Relaxed surfaces of GeFe3Co4 (P4/mmm)

Miller indices refer to the conventional cell with roughly a = 4.0 Å, c = 5.7 Å. A slab's termination, or an adsorbate's site, needn't be the most stable one. Unless it was free, the lattice is the bulk crystal's, which may come from another functional.

A (001) slab (8 Co, 6 Fe and 2 Ge atoms, net moment 31.5 μB), relaxed in r2SCAN with the first 8 atoms held:
16
Lattice="4.0287 0 0 0 4.0287 0 0 0 24.0755" pbc="T T F"
Ge 0 0 5.769
Fe 2.014 2.014 5.903
Co 2.014 0 7.254
Co 0 2.014 7.254
Fe 0 0 8.666
Fe 2.014 2.014 8.666
Co 2.014 0 10.064
Co 0 2.014 10.064
Ge 0 0 11.534
Fe 2.014 2.014 11.535
Co 2.014 0 12.917
Co 0 2.014 12.917
Fe 0 0 14.388
Fe 2.014 2.014 14.401
Co 2.014 0 15.658
Co 0 2.014 15.658

A (001) slab with N added as an adsorbate (32 Co, 24 Fe, 8 Ge and 1 N atoms, net moment 126.1 μB), relaxed in r2SCAN with the first 32 atoms held:
65
Lattice="8.0574 0 0 0 8.0574 0 0 0 24.0755" pbc="T T F"
Ge 0 0 5.769
Ge 4.029 0 5.769
Ge 0 4.029 5.769
Ge 4.029 4.029 5.769
Fe 2.014 2.014 5.903
Fe 6.043 2.014 5.903
Fe 2.014 6.043 5.903
Fe 6.043 6.043 5.903
Co 2.014 0 7.254
Co 6.043 0 7.254
Co 0 2.014 7.254
Co 4.029 2.014 7.254
Co 2.014 4.029 7.254
Co 6.043 4.029 7.254
Co 0 6.043 7.254
Co 4.029 6.043 7.254
Fe 0 0 8.666
Fe 4.029 0 8.666
Fe 2.014 2.014 8.666
Fe 6.043 2.014 8.666
Fe 0 4.029 8.666
Fe 4.029 4.029 8.666
Fe 2.014 6.043 8.666
Fe 6.043 6.043 8.666
Co 2.014 0 10.064
Co 6.043 0 10.064
Co 0 2.014 10.064
Co 4.029 2.014 10.064
Co 2.014 4.029 10.064
Co 6.043 4.029 10.064
Co 0 6.043 10.064
Co 4.029 6.043 10.064
Ge 0 0 11.508
Ge 4.028 0 11.527
Fe 2.02 2.02 11.532
Fe 6.037 2.02 11.532
Ge 0 4.029 11.527
Ge 4.028 4.028 11.541
Fe 2.02 6.037 11.532
Fe 6.037 6.037 11.532
Co 2.029 0 12.916
Co 6.027 0 12.916
Co 0 2.029 12.917
Co 4.028 2.016 12.933
Co 2.016 4.028 12.934
Co 6.041 4.028 12.933
Co 0 6.028 12.916
Co 4.028 6.041 12.933
Fe 0 0 14.202
Fe 4.028 0 14.417
Fe 2.032 2.032 14.401
Fe 6.025 2.032 14.401
Fe 0 4.028 14.418
Fe 2.032 6.025 14.401
Fe 6.025 6.025 14.401
Fe 4.029 4.029 14.458
Co 1.886 -0.001 15.674
Co 6.17 -0.001 15.674
Co -0.001 1.886 15.675
Co 4.029 1.959 15.687
Co 1.959 4.028 15.688
Co 6.098 4.028 15.688
Co 4.029 6.098 15.687
Co -0.001 6.17 15.675
N 8.056 0 16.193

A (001) slab (32 Co, 24 Fe and 8 Ge atoms, net moment 125.2 μB), relaxed in r2SCAN with the first 32 atoms held:
64
Lattice="8.0574 0 0 0 8.0574 0 0 0 24.0755" pbc="T T F"
Ge 0 0 5.769
Ge 4.029 0 5.769
Ge 0 4.029 5.769
Ge 4.029 4.029 5.769
Fe 2.014 2.014 5.903
Fe 6.043 2.014 5.903
Fe 2.014 6.043 5.903
Fe 6.043 6.043 5.903
Co 2.014 0 7.254
Co 6.043 0 7.254
Co 0 2.014 7.254
Co 4.029 2.014 7.254
Co 2.014 4.029 7.254
Co 6.043 4.029 7.254
Co 0 6.043 7.254
Co 4.029 6.043 7.254
Fe 0 0 8.666
Fe 4.029 0 8.666
Fe 2.014 2.014 8.666
Fe 6.043 2.014 8.666
Fe 0 4.029 8.666
Fe 4.029 4.029 8.666
Fe 2.014 6.043 8.666
Fe 6.043 6.043 8.666
Co 2.014 0 10.064
Co 6.043 0 10.064
Co 0 2.014 10.064
Co 4.029 2.014 10.064
Co 2.014 4.029 10.064
Co 6.043 4.029 10.064
Co 0 6.043 10.064
Co 4.029 6.043 10.064
Ge 0 0 11.532
Ge 4.028 0 11.531
Fe 2.014 2.014 11.531
Fe 6.043 2.014 11.531
Ge 0 4.029 11.531
Ge 4.028 4.028 11.533
Fe 2.014 6.043 11.531
Fe 6.043 6.043 11.531
Co 2.015 0 12.912
Co 6.041 0 12.912
Co 0 2.015 12.912
Co 4.028 2.011 12.912
Co 2.012 4.028 12.912
Co 6.045 4.028 12.912
Co 0 6.042 12.912
Co 4.028 6.046 12.912
Fe 0 0 14.379
Fe 4.028 0 14.391
Fe 2.011 2.011 14.397
Fe 6.046 2.012 14.396
Fe 0 4.028 14.392
Fe 4.029 4.029 14.376
Fe 2.011 6.045 14.397
Fe 6.045 6.045 14.396
Co 4.029 2.027 15.644
Co 2.027 4.028 15.645
Co 6.03 4.028 15.645
Co 4.029 6.03 15.645
Co 2.002 -0.001 15.654
Co 6.054 -0.001 15.653
Co -0.001 2.002 15.655
Co -0.001 6.054 15.655
